Relaxed structures: MnFeGa12

In MnFeGa12, one Ga atom in 24 (next to 1 Fe and 10 Ga) was replaced by Al, Si or Zn. All runs used one cell of 28 atoms, in which the atoms and the lattice relaxed.

MnFeGa12 (Amm2), relaxed in r2SCAN:
{"group": "Amm2", "cell": {"a": 8.931, "b": 7.4, "c": 6.49}, "sites": [["Fe", "2b", 0.5, 0, 0.892], ["Ga", "4c", 0.1467, 0, 0.3156], ["Ga", "4c", 0.3531, 0, 0.5752], ["Ga", "4d", 0, 0.1826, 0.673], ["Ga", "4e", 0.5, 0.1828, 0.2163], ["Ga", "8f", 0.2507, 0.1758, 0.9466], ["Mn", "2a", 0, 0, 0.9978]]}

MnFeGa12 (Amm2), relaxed in PBEsol:
{"group": "Amm2", "cell": {"a": 8.898, "b": 7.388, "c": 6.471}, "sites": [["Fe", "2b", 0.5, 0, 0.8936], ["Ga", "4c", 0.148, 0, 0.3129], ["Ga", "4c", 0.3518, 0, 0.5781], ["Ga", "4d", 0, 0.1819, 0.6695], ["Ga", "4e", 0.5, 0.1818, 0.2199], ["Ga", "8f", 0.2506, 0.1759, 0.9465], ["Mn", "2a", 0, 0, 0.9959]]}

Al substituting for Ga (next to 1 Fe and 10 Ga) in MnFeGa12 (Amm2), 1 in 24, relaxed in r2SCAN:
28
Lattice="-0.0279 0 6.5084 0 -7.3978 0 8.9115 0 -0.0384" pbc="T T T"
Ga 6.681 -6.118 0.275
Ga 6.681 -1.28 0.275
Ga 2.247 -6.07 0.442
Ga 2.247 -1.328 0.442
Fe 4.52 0 0.698
Ga 1.088 -3.699 1.01
Ga 7.353 -3.699 1.34
Ga 4.48 -5.059 1.854
Ga 4.48 -2.339 1.854
Ga 0 -6.045 2.103
Ga 0 -1.353 2.103
Al 3.061 0 2.652
Ga 5.663 0 2.87
Mn 0.005 -3.699 3.229
Ga 2.196 -4.991 3.515
Ga 2.196 -2.407 3.515
Ga 6.651 -5.028 3.599
Ga 6.651 -2.369 3.599
Fe 4.365 -3.699 3.98
Ga 7.776 0 4.258
Ga 1.532 0 4.649
Ga 4.348 -6.042 5.091
Ga 4.348 -1.356 5.091
Ga -0.006 -5.067 5.337
Ga -0.006 -2.331 5.337
Ga 5.905 -3.699 5.838
Ga 3.245 -3.699 6.169
Mn 8.852 0 6.456

Al substituting for Ga (next to 1 Fe and 10 Ga) in MnFeGa12 (Amm2), 1 in 24, relaxed in PBEsol:
28
Lattice="-0.0234 0 6.4741 0 -7.3843 0 8.8899 0 -0.0321" pbc="T T T"
Mn 8.87 0 -0.016
Ga 6.666 -6.099 0.3
Ga 6.666 -1.285 0.3
Ga 2.236 -6.068 0.391
Ga 2.236 -1.317 0.391
Fe 4.489 0 0.679
Ga 1.178 -3.692 1.102
Ga 7.437 -3.692 1.28
Ga 4.455 -5.041 1.809
Ga 4.455 -2.344 1.809
Ga 0.003 -6.044 2.135
Ga 0.003 -1.341 2.135
Al 3.063 0 2.64
Ga 5.689 0 2.792
Mn 0.003 -3.692 3.254
Ga 2.203 -4.986 3.53
Ga 2.203 -2.398 3.53
Ga 6.643 -5.004 3.574
Ga 6.643 -2.38 3.574
Fe 4.393 -3.692 3.926
Ga 7.675 0 4.324
Ga 1.439 0 4.558
Ga 4.378 -6.043 5.034
Ga 4.378 -1.341 5.034
Ga -0.013 -5.043 5.362
Ga -0.013 -2.341 5.362
Ga 5.828 -3.692 5.864
Ga 3.178 -3.692 6.043

Si substituting for Ga (next to 1 Fe and 10 Ga) in MnFeGa12 (Amm2), 1 in 24, relaxed in r2SCAN:
28
Lattice="-0.0115 0 6.5385 0 -7.3534 0 8.9179 0 -0.016" pbc="T T T"
Mn 8.873 0 -0.008
Ga 6.681 -6.078 0.303
Ga 6.681 -1.275 0.303
Ga 2.22 -6.032 0.424
Ga 2.22 -1.321 0.424
Fe 4.506 0 0.736
Ga 1.081 -3.677 1.009
Ga 7.334 -3.677 1.388
Ga 4.535 -5.018 1.858
Ga 4.535 -2.335 1.858
Ga 8.892 -6.008 2.103
Ga 8.892 -1.346 2.103
Si 3.032 0 2.547
Ga 5.599 0 2.963
Mn 0.042 -3.677 3.237
Ga 2.236 -4.985 3.543
Ga 2.236 -2.368 3.543
Ga 6.668 -5.016 3.64
Ga 6.668 -2.338 3.64
Fe 4.363 -3.677 4.003
Ga 7.837 0 4.294
Ga 1.605 0 4.687
Ga 4.351 -5.998 5.14
Ga 4.351 -1.355 5.14
Ga 0.001 -5.034 5.361
Ga 0.001 -2.32 5.361
Ga 5.968 -3.677 5.846
Ga 3.295 -3.677 6.239

Si substituting for Ga (next to 1 Fe and 10 Ga) in MnFeGa12 (Amm2), 1 in 24, relaxed in PBEsol:
28
Lattice="-0.022 0 6.4844 0 -7.3402 0 8.9241 0 -0.0301" pbc="T T T"
Mn 8.881 0 0.024
Ga 6.685 -6.061 0.305
Ga 6.685 -1.279 0.305
Ga 2.219 -6.035 0.391
Ga 2.219 -1.306 0.391
Fe 4.496 0 0.684
Ga 1.16 -3.67 1.085
Ga 7.432 -3.67 1.316
Ga 4.507 -5.004 1.795
Ga 4.507 -2.336 1.795
Ga 8.91 -6.008 2.128
Ga 8.91 -1.332 2.128
Si 3.088 0 2.554
Ga 5.674 0 2.833
Mn 0.03 -3.67 3.253
Ga 2.232 -4.987 3.528
Ga 2.232 -2.354 3.528
Ga 6.671 -4.99 3.588
Ga 6.671 -2.35 3.588
Fe 4.377 -3.67 3.925
Ga 7.746 0 4.336
Ga 1.485 0 4.584
Ga 4.369 -6.002 5.041
Ga 4.369 -1.339 5.041
Ga -0.013 -5.014 5.372
Ga -0.013 -2.326 5.372
Ga 5.902 -3.67 5.824
Ga 3.231 -3.67 6.095

Zn substituting for Ga (next to 1 Fe and 10 Ga) in MnFeGa12 (Amm2), 1 in 24, relaxed in r2SCAN:
28
Lattice="-0.0155 0 6.4919 0 -7.4169 0 8.876 0 -0.0213" pbc="T T T"
Ga 6.66 -6.138 0.305
Ga 6.66 -1.279 0.305
Ga 2.25 -6.108 0.41
Ga 2.25 -1.309 0.41
Fe 4.506 0 0.689
Ga 1.146 -3.708 1.046
Ga 7.385 -3.708 1.309
Ga 4.428 -5.093 1.866
Ga 4.428 -2.324 1.866
Ga 0.008 -6.058 2.089
Ga 0.008 -1.359 2.089
Zn 2.995 0 2.663
Ga 5.59 0 2.881
Mn 0.013 -3.708 3.226
Ga 2.209 -5.001 3.565
Ga 6.636 -5.032 3.592
Ga 2.209 -2.416 3.565
Ga 6.636 -2.385 3.592
Fe 4.383 -3.708 3.97
Ga 7.71 0 4.267
Ga 1.487 0 4.561
Ga 4.389 -6.058 5.087
Ga 4.389 -1.359 5.087
Ga -0.001 -5.079 5.334
Ga -0.001 -2.338 5.334
Ga 5.857 -3.708 5.875
Ga 3.227 -3.708 6.132
Mn 8.847 0 6.444

Zn substituting for Ga (next to 1 Fe and 10 Ga) in MnFeGa12 (Amm2), 1 in 24, relaxed in PBEsol:
28
Lattice="-0.0079 0 6.4572 0 -7.4097 0 8.8408 0 -0.0109" pbc="T T T"
Ga 6.631 -6.126 0.32
Ga 6.631 -1.283 0.32
Ga 2.237 -6.114 0.405
Ga 2.237 -1.296 0.405
Fe 4.463 0 0.673
Ga 1.242 -3.705 1.142
Ga 7.459 -3.705 1.236
Ga 4.41 -5.076 1.826
Ga 4.41 -2.333 1.826
Ga 8.837 -6.062 2.102
Ga 8.837 -1.348 2.102
Zn 3.036 0 2.69
Ga 5.622 0 2.802
Mn 0 -3.705 3.235
Ga 2.207 -5.006 3.552
Ga 6.616 -5.01 3.576
Ga 2.207 -2.404 3.552
Ga 6.616 -2.399 3.576
Fe 4.398 -3.705 3.928
Ga 7.617 0 4.325
Ga 1.428 0 4.495
Ga 4.397 -6.062 5.034
Ga 4.397 -1.348 5.034
Ga 0.006 -5.065 5.343
Ga 0.006 -2.345 5.343
Ga 5.756 -3.705 5.92
Ga 3.13 -3.705 5.993
Mn -0.007 0 6.451
